Relaxed structures: P63/mmc C(0001) on R3m MoS2(0001)

7 cells of C(0001) on 4 of MoS2(0001), with [41-50] along [1-210]; the film is strained by −2.2% and −2.2% in the plane and −0.1% along its normal. The learned potential PET-MAD placed the film on the substrate, for up to three pairs of terminations. DFT then relaxed up to 6 Å on each side of the interface, with the rest of the substrate held and the rest of the film rigid, and the same atoms of each slab alone.

The interface (C56Mo16S32), relaxed in r2SCAN+rVV10:
104
Lattice="6.3551 0 0 -3.1776 5.5037 0 0 0 50.4" pbc="T T F"
S 1.587 0.926 7.527
S 4.764 0.926 7.527
S -0.002 3.678 7.527
S 3.175 3.678 7.527
Mo -0.002 0.008 9.081
Mo 3.175 0.008 9.081
Mo -1.591 2.76 9.081
Mo 1.586 2.76 9.081
S 1.587 0.927 10.635
S 4.764 0.927 10.635
S -0.002 3.679 10.635
S 3.176 3.679 10.635
S 0 0 13.67
S 3.178 0 13.67
S -1.589 2.752 13.67
S 1.589 2.752 13.67
Mo 0 1.835 15.224
Mo 3.178 1.835 15.224
Mo -1.589 4.586 15.224
Mo 1.589 4.586 15.224
S 0 0 16.779
S 3.178 0 16.779
S -1.589 2.752 16.779
S 1.589 2.752 16.779
S 0 1.835 19.872
S 3.178 1.835 19.872
S -1.589 4.586 19.872
S 1.589 4.586 19.872
Mo 1.589 0.917 21.427
Mo 4.766 0.917 21.427
Mo 0 3.669 21.427
Mo 3.178 3.669 21.427
S 0 1.835 22.982
S 3.178 1.835 22.982
S -1.589 4.586 22.982
S 1.589 4.586 22.982
S 1.596 0.902 26.044
S 4.775 0.903 26.044
S 0.009 3.654 26.043
S 3.186 3.655 26.044
Mo -1.58 2.738 27.597
Mo 1.597 2.736 27.597
Mo 0.009 5.489 27.597
Mo 3.185 5.489 27.599
S 1.598 0.901 29.152
S 4.772 0.904 29.153
S 0.01 3.655 29.152
S 3.185 3.653 29.152
C 3.387 0.138 32.509
C 0.664 0.661 32.523
C 5.657 0.924 32.522
C 2.934 1.448 32.509
C 1.571 1.71 32.52
C -1.151 2.233 32.52
C 3.841 2.497 32.519
C 1.119 3.02 32.522
C -0.245 3.282 32.524
C 3.388 3.806 32.528
C 2.025 4.069 32.523
C -0.697 4.592 32.517
C -2.059 4.854 32.523
C 1.573 5.379 32.516
C 3.441 0.159 35.845
C 2.078 0.421 35.844
C 5.71 0.945 35.845
C 4.347 1.208 35.844
C 1.625 1.731 35.845
C 0.261 1.994 35.845
C 3.894 2.518 35.845
C 2.531 2.78 35.844
C -0.191 3.304 35.845
C -1.554 3.565 35.845
C 2.078 4.09 35.845
C 0.715 4.352 35.844
C -2.006 4.875 35.845
C 2.986 5.138 35.844
C 3.369 0.111 39.168
C 0.645 0.635 39.168
C 5.639 0.897 39.168
C 2.915 1.421 39.168
C 1.553 1.683 39.168
C -1.17 2.207 39.168
C 3.823 2.469 39.168
C 1.099 2.994 39.168
C -0.262 3.256 39.168
C 3.369 3.78 39.168
C 2.007 4.042 39.168
C -0.716 4.566 39.168
C -2.078 4.828 39.168
C 1.553 5.352 39.168
C 3.359 0.091 42.692
C 1.997 0.353 42.691
C 5.629 0.877 42.692
C 4.267 1.139 42.691
C 1.543 1.663 42.692
C 0.181 1.925 42.691
C 3.813 2.45 42.692
C 2.451 2.712 42.691
C -0.273 3.236 42.692
C -1.635 3.498 42.691
C 1.997 4.022 42.692
C 0.635 4.284 42.691
C -2.088 4.808 42.692
C 2.905 5.07 42.691
